Relaxed structures: I41/amd Mo2N(101) on Cm ScAl3N4(010) [wurtzite (11-20)]

6 cells of Mo2N(101) on 2 of ScAl3N4(010), with [11-1] along [101]; the film is strained by +2.6% and −3.9% in the plane and −0.1% along its normal. The learned potential PET-MAD placed the film on the substrate, for up to three pairs of terminations. DFT then relaxed up to 6 Å on each side of the interface, with the rest of the substrate held and the rest of the film rigid, and the same atoms of each slab alone.

The interface (72 Al, 96 Mo, 144 N and 24 Sc atoms), relaxed in r2SCAN+rVV10:
336
Lattice="0.0003 10.1111 0 -11.1839 0 0 0 0 48" pbc="T T F"
Sc -8.468 4.989 7.355
Sc -2.876 4.989 7.355
N -6.631 9.406 7.436
N -1.039 9.406 7.436
N -6.542 4.471 7.639
N -0.95 4.471 7.639
N -8.326 1.934 7.721
N -2.735 1.934 7.721
N -8.405 6.927 7.716
N -2.813 6.927 7.716
Al -8.17 0.13 7.806
Al -2.578 0.13 7.806
Al -6.777 7.66 7.84
Al -1.185 7.66 7.84
Al -6.7 2.709 7.933
Al -1.108 2.709 7.933
N -9.457 4.414 9.05
N -3.865 4.414 9.05
Sc -11.158 10.06 9.031
Sc -5.566 10.06 9.031
Al -5.61 5.096 9.128
Al -0.018 5.096 9.128
N -11.178 2.033 9.227
N -5.586 2.033 9.227
Al -9.355 2.548 9.176
Al -3.763 2.548 9.176
N -11.182 7.06 9.184
N -5.59 7.06 9.184
Al -9.315 7.601 9.172
Al -3.723 7.601 9.172
N -9.179 9.515 9.169
N -3.587 9.515 9.169
Sc -8.412 5.04 10.708
Sc -2.819 5.04 10.708
N -6.603 9.48 10.708
N -1.011 9.48 10.708
Al -8.343 0.035 10.776
Al -2.751 0.035 10.776
N -8.364 2.008 10.78
N -2.772 2.008 10.78
Al -6.498 2.615 10.817
Al -0.906 2.615 10.817
N -6.408 4.523 10.773
N -0.816 4.523 10.773
N -8.4 7.117 10.796
N -2.808 7.117 10.796
Al -6.548 7.603 10.801
Al -0.956 7.603 10.801
N -11.182 2.079 12.362
N -5.59 2.079 12.362
Al -9.321 2.544 12.362
Al -3.729 2.544 12.362
N -9.426 4.414 12.362
N -3.834 4.414 12.362
Al -11.147 5.108 12.362
Al -5.555 5.108 12.362
N -11.145 7.068 12.362
N -5.553 7.068 12.362
Al -9.277 7.681 12.362
Al -3.685 7.681 12.362
N -9.186 9.583 12.362
N -3.594 9.583 12.362
Sc -11.182 10.11 12.362
Sc -5.59 10.11 12.362
Al -8.351 0.052 13.962
Al -2.759 0.052 13.962
N -8.349 2.012 13.962
N -2.757 2.012 13.962
Al -6.482 2.625 13.962
Al -0.89 2.625 13.962
N -6.39 4.527 13.962
N -0.798 4.527 13.962
Sc -8.386 5.054 13.962
Sc -2.795 5.054 13.962
N -8.385 7.134 13.962
N -2.793 7.134 13.962
Al -6.525 7.6 13.962
Al -0.933 7.6 13.962
N -6.63 9.47 13.962
N -1.038 9.47 13.962
N -11.182 2.079 15.563
N -5.59 2.079 15.563
Al -9.321 2.544 15.563
Al -3.729 2.544 15.563
N -9.426 4.414 15.563
N -3.834 4.414 15.563
Al -11.147 5.108 15.563
Al -5.555 5.108 15.563
N -11.145 7.068 15.563
N -5.553 7.068 15.563
Al -9.277 7.681 15.563
Al -3.685 7.681 15.563
N -9.186 9.583 15.563
N -3.594 9.583 15.563
Sc -11.182 10.11 15.563
Sc -5.59 10.11 15.563
Al -8.351 0.052 17.164
Al -2.759 0.052 17.164
N -8.349 2.012 17.164
N -2.757 2.012 17.164
Al -6.482 2.625 17.164
Al -0.89 2.625 17.164
N -6.39 4.527 17.164
N -0.798 4.527 17.164
Sc -8.386 5.054 17.164
Sc -2.795 5.054 17.164
N -8.385 7.134 17.164
N -2.793 7.134 17.164
Al -6.525 7.6 17.164
Al -0.933 7.6 17.164
N -6.63 9.47 17.164
N -1.038 9.47 17.164
N -11.182 2.079 18.765
N -5.59 2.079 18.765
Al -9.321 2.544 18.765
Al -3.729 2.544 18.765
N -9.426 4.414 18.765
N -3.834 4.414 18.765
Al -11.147 5.108 18.765
Al -5.555 5.108 18.765
N -11.145 7.068 18.765
N -5.553 7.068 18.765
Al -9.277 7.681 18.765
Al -3.685 7.681 18.765
N -9.186 9.583 18.765
N -3.594 9.583 18.765
Sc -11.182 10.11 18.765
Sc -5.59 10.11 18.765
N -8.383 7.105 20.334
N -2.794 7.105 20.335
Al -0.945 7.6 20.333
Al -8.357 0.048 20.36
Al -2.77 0.058 20.376
N -8.352 2.012 20.356
N -2.77 2.029 20.371
Al -6.482 2.619 20.352
Al -0.897 2.613 20.351
N -6.376 4.527 20.374
N -0.825 4.514 20.35
Sc -8.384 5.029 20.386
Sc -2.819 5.024 20.427
Al -6.536 7.607 20.352
N -6.625 9.483 20.385
N -1.039 9.479 20.383
N -0.009 2.043 21.94
N -5.595 2.069 21.93
Al -9.339 2.518 21.946
Al -11.174 5.076 21.945
N -11.152 7.036 21.902
N -5.561 7.085 21.936
Al -9.286 7.637 21.918
Al -3.709 7.667 21.891
N -9.229 9.539 21.924
Al -3.757 2.565 21.954
N -9.442 4.393 21.992
Al -5.554 5.13 21.979
N -3.618 9.572 21.964
Sc -5.61 10.099 22.027
Sc -0.041 10.078 22.031
N -3.809 4.44 22.13
N -2.784 7.057 23.443
Al -0.975 7.552 23.439
N -8.367 1.921 23.514
N -2.741 1.996 23.509
Al -6.504 2.624 23.511
Al -0.906 2.577 23.519
N -6.432 4.516 23.528
N -0.865 4.479 23.543
N -8.363 7.045 23.471
Al -8.386 10.082 23.519
Al -2.864 0.039 23.623
Sc -8.412 4.972 23.637
Al -6.534 7.62 23.561
N -1.158 9.413 23.604
N -6.651 9.49 23.649
Sc -2.854 5.036 23.852
Al -3.731 7.742 24.852
N -5.472 2.164 24.974
Al -3.688 2.517 24.991
Al -11.087 5.093 25.048
N -5.462 6.997 24.997
N -11.177 7.057 24.988
N -9.242 9.347 25.026
N -0.109 1.838 25.077
Al -9.384 2.291 25.117
N -9.49 4.148 25.15
Al -5.729 5.157 25.134
Al -9.256 7.472 25.072
N -3.945 9.584 25.15
Sc -0.057 9.561 25.3
Sc -5.893 0.221 25.366
N -4.049 4.431 25.609
N -6.847 4.139 26.658
N -3.119 7.314 26.656
Mo -1.111 1.661 26.79
N -3.11 2.153 26.778
N -6.869 9.013 26.822
Mo -1.227 6.506 26.889
Mo -5.111 3.138 26.965
Mo -8.731 4.874 26.984
N -10.633 5.555 27.018
Mo -5.061 8.053 26.977
Mo -8.705 9.96 26.991
N -10.679 0.412 27.109
N -5.764 1.322 27.735
Mo -7.653 2.296 27.705
Mo -3.818 5.61 27.715
Mo -3.835 0.478 27.826
N -9.533 3.022 27.813
N -2.014 4.763 27.823
N -5.808 6.392 27.838
Mo -7.686 7.35 27.816
N -9.552 8.093 27.835
N -1.953 9.863 27.761
Mo -0.198 3.853 27.928
Mo -0.233 8.824 28.072
Mo -2.832 8.107 28.634
Mo -2.828 3.015 28.686
Mo -6.528 4.699 28.694
Mo -6.503 9.766 28.728
Mo -10.289 1.341 28.796
Mo -10.255 6.384 28.802
Mo -1.618 0.702 29.636
Mo -5.318 2.327 29.587
Mo -9.03 4.043 29.628
Mo -1.598 5.756 29.636
Mo -5.326 7.434 29.583
Mo -9.044 9.089 29.683
Mo -4.13 0.007 30.465
Mo -7.836 1.741 30.501
Mo -0.406 3.394 30.504
N -2.378 4.003 30.546
Mo -4.118 5.101 30.501
N -6.09 5.69 30.537
Mo -7.842 6.78 30.533
N -6.103 0.63 30.586
N -9.814 2.324 30.618
N -9.818 7.347 30.639
Mo -0.409 8.443 30.586
N -2.38 9.048 30.552
N -8.588 0.044 31.503
N -1.142 1.715 31.521
Mo -3.128 2.301 31.503
N -4.868 3.399 31.485
Mo -6.84 3.982 31.501
N -8.593 5.082 31.507
N -1.147 6.752 31.525
Mo -3.133 7.346 31.508
N -4.87 8.456 31.511
Mo -6.844 9.033 31.528
Mo -10.576 0.622 31.551
Mo -10.585 5.643 31.554
Mo -5.657 1.622 32.391
Mo -9.385 3.307 32.391
Mo -1.929 4.992 32.391
Mo -5.657 6.677 32.391
Mo -9.385 8.362 32.391
Mo -1.929 10.048 32.391
Mo -8.237 0.855 33.411
Mo -0.781 2.541 33.411
Mo -4.509 4.226 33.411
Mo -8.237 5.911 33.411
Mo -0.781 7.596 33.411
Mo -4.509 9.281 33.411
Mo -10.757 0.208 34.293
N -1.548 0.803 34.298
Mo -3.301 1.893 34.293
N -5.276 2.488 34.298
Mo -7.029 3.579 34.293
N -9.004 4.173 34.298
Mo -10.757 5.264 34.293
N -1.548 5.858 34.298
Mo -3.301 6.949 34.293
N -5.276 7.543 34.298
Mo -7.029 8.634 34.293
N -9.004 9.229 34.298
N -4.051 0.19 35.248
N -7.779 1.875 35.248
N -0.323 3.56 35.248
N -4.051 5.246 35.248
N -7.778 6.931 35.248
N -0.323 8.616 35.248
Mo -6.026 0.788 35.257
Mo -9.754 2.473 35.257
Mo -2.298 4.158 35.257
Mo -6.026 5.844 35.257
Mo -9.754 7.529 35.257
Mo -2.298 9.214 35.257
Mo -8.577 0.075 36.19
Mo -1.121 1.761 36.19
Mo -4.848 3.446 36.19
Mo -8.576 5.131 36.19
Mo -1.12 6.816 36.19
Mo -4.848 8.501 36.19
Mo -3.635 1.147 37.032
Mo -7.363 2.832 37.032
Mo -11.091 4.517 37.032
Mo -3.634 6.202 37.032
Mo -7.362 7.888 37.032
Mo -11.09 9.573 37.032
Mo -6.302 0.166 37.975
N -8.116 1.124 37.974
Mo -10.03 1.851 37.975
N -0.66 2.809 37.974
Mo -2.574 3.537 37.975
N -4.388 4.494 37.974
Mo -6.302 5.222 37.975
N -8.116 6.179 37.974
Mo -10.03 6.907 37.975
N -0.66 7.864 37.974
Mo -2.574 8.592 37.975
N -4.388 9.55 37.974
Mo -1.409 1.094 38.993
Mo -5.136 2.779 38.993
Mo -8.864 4.464 38.993
Mo -1.408 6.15 38.993
Mo -5.136 7.835 38.993
Mo -8.864 9.52 38.993
N -10.614 0.516 39.556
N -3.158 2.201 39.556
N -6.886 3.887 39.556
N -10.613 5.572 39.556
N -3.157 7.257 39.556
N -6.885 8.942 39.556
Mo -3.965 0.375 39.683
Mo -7.693 2.061 39.683
Mo -0.237 3.746 39.683
Mo -3.965 5.431 39.683
Mo -7.693 7.116 39.683
Mo -0.237 8.801 39.683
Mo -6.257 0.282 40.693
Mo -9.985 1.968 40.693
Mo -2.529 3.653 40.693
Mo -6.257 5.338 40.693
Mo -9.985 7.023 40.693
Mo -2.529 8.708 40.693

The strained slab of I41/amd Mo2N(101) alone (96 Mo and 48 N atoms), relaxed in r2SCAN+rVV10:
144
Lattice="0.0003 10.1111 0 -11.1839 0 0 0 0 28" pbc="T T F"
N -10.62 0.45 7.06
N -3.164 2.135 7.06
N -6.892 3.82 7.059
N -10.62 5.505 7.06
N -3.164 7.19 7.06
N -6.892 8.876 7.06
Mo -1.317 1.265 7.304
Mo -5.045 2.95 7.304
Mo -8.773 4.635 7.304
Mo -1.317 6.32 7.304
Mo -5.045 8.005 7.304
Mo -8.773 9.691 7.304
N -5.81 1.208 8
N -9.538 2.893 8
N -2.082 4.579 8
N -5.81 6.264 8
N -9.537 7.949 8
N -2.082 9.634 8
Mo -3.903 0.459 8.101
Mo -7.631 2.144 8.101
Mo -0.175 3.83 8.101
Mo -3.903 5.515 8.101
Mo -7.631 7.2 8.101
Mo -0.175 8.885 8.101
Mo -10.268 1.225 8.956
Mo -2.812 2.91 8.956
Mo -6.54 4.595 8.956
Mo -10.268 6.281 8.956
Mo -2.811 7.966 8.956
Mo -6.539 9.651 8.956
Mo -1.617 0.569 9.884
Mo -5.345 2.254 9.884
Mo -9.073 3.939 9.884
Mo -1.617 5.624 9.884
Mo -5.345 7.309 9.884
Mo -9.072 8.995 9.884
N -6.117 0.519 10.81
Mo -7.867 1.614 10.784
N -9.845 2.204 10.81
Mo -0.411 3.299 10.784
N -2.389 3.889 10.81
Mo -4.139 4.984 10.784
N -6.117 5.574 10.81
Mo -7.867 6.669 10.784
N -9.845 7.26 10.81
Mo -0.411 8.354 10.784
N -2.389 8.945 10.81
Mo -4.139 10.04 10.784
N -1.165 1.584 11.744
N -4.893 3.269 11.744
N -8.621 4.954 11.744
N -1.165 6.64 11.744
N -4.893 8.325 11.745
N -8.621 10.01 11.745
Mo -10.595 0.492 11.775
Mo -3.139 2.177 11.775
Mo -6.867 3.862 11.775
Mo -10.595 5.548 11.775
Mo -3.139 7.233 11.775
Mo -6.867 8.918 11.775
Mo -5.676 1.496 12.645
Mo -9.404 3.182 12.645
Mo -1.948 4.867 12.645
Mo -5.676 6.552 12.645
Mo -9.404 8.237 12.645
Mo -1.948 9.922 12.645
Mo -8.256 0.73 13.664
Mo -0.8 2.415 13.664
Mo -4.528 4.1 13.664
Mo -8.256 5.786 13.664
Mo -0.8 7.471 13.664
Mo -4.528 9.156 13.664
Mo -10.776 0.083 14.546
Mo -3.32 1.768 14.546
Mo -7.048 3.453 14.546
Mo -10.775 5.138 14.546
Mo -3.319 6.824 14.546
Mo -7.047 8.509 14.546
N -1.567 0.677 14.551
N -5.295 2.362 14.551
N -9.023 4.048 14.551
N -1.567 5.733 14.551
N -5.295 7.418 14.551
N -9.022 9.103 14.551
N -4.069 0.065 15.501
Mo -6.045 0.663 15.51
N -7.797 1.75 15.501
Mo -9.773 2.348 15.51
N -0.341 3.435 15.501
Mo -2.317 4.033 15.51
N -4.069 5.12 15.501
Mo -6.045 5.718 15.51
N -7.797 6.805 15.501
Mo -9.773 7.403 15.51
N -0.341 8.491 15.501
Mo -2.317 9.089 15.51
Mo -1.139 1.635 16.444
Mo -4.867 3.32 16.444
Mo -8.595 5.006 16.444
Mo -1.139 6.691 16.444
Mo -4.867 8.376 16.444
Mo -8.595 10.061 16.444
Mo -3.653 1.022 17.285
Mo -7.381 2.707 17.285
Mo -11.109 4.392 17.285
Mo -3.653 6.077 17.285
Mo -7.381 7.762 17.285
Mo -11.109 9.447 17.285
Mo -6.321 0.041 18.229
N -8.135 0.998 18.227
Mo -10.049 1.726 18.229
N -0.679 2.683 18.227
Mo -2.593 3.411 18.229
N -4.407 4.369 18.227
Mo -6.321 5.096 18.229
N -8.134 6.054 18.227
Mo -10.049 6.782 18.229
N -0.678 7.739 18.227
Mo -2.593 8.467 18.229
N -4.406 9.424 18.227
Mo -1.427 0.969 19.246
Mo -5.155 2.654 19.246
Mo -8.883 4.339 19.246
Mo -1.427 6.024 19.246
Mo -5.155 7.709 19.246
Mo -8.883 9.395 19.246
N -10.632 0.391 19.809
N -3.176 2.076 19.809
N -6.904 3.761 19.809
N -10.632 5.447 19.809
N -3.176 7.132 19.809
N -6.904 8.817 19.809
Mo -3.984 0.25 19.937
Mo -7.712 1.935 19.937
Mo -0.256 3.62 19.937
Mo -3.984 5.306 19.937
Mo -7.712 6.991 19.937
Mo -0.256 8.676 19.937
Mo -6.276 0.157 20.947
Mo -10.004 1.842 20.947
Mo -2.548 3.528 20.947
Mo -6.276 5.213 20.947
Mo -10.004 6.898 20.947
Mo -2.548 8.583 20.947
